Relaxed surfaces of Sr2Ca2Sb2O (I4/mmm)

Miller indices refer to the conventional cell with roughly a = 4.8 Å, c = 17.1 Å. A slab's termination, or an adsorbate's site, needn't be the most stable one. Unless it was free, the lattice is the bulk crystal's, which may come from another functional.

A (001) slab (4 Ca, 2 O, 4 Sb and 4 Sr atoms), relaxed in r2SCAN+rVV10:
14
Lattice="4.7671 0 0 0 4.7671 0 0 0 29.4172" pbc="T T F"
Sr 0 0 7.777
Sb 2.384 2.384 8.207
O 0 0 10.427
Ca 2.384 0 10.47
Ca 0 2.384 10.47
Sb 2.384 2.384 12.74
Sr 0 0 13.289
Sr 2.384 2.384 16.128
Sb 0 0 16.678
Ca 2.384 0 18.948
Ca 0 2.384 18.948
O 2.384 2.384 18.99
Sb 0 0 21.211
Sr 2.384 2.384 21.64
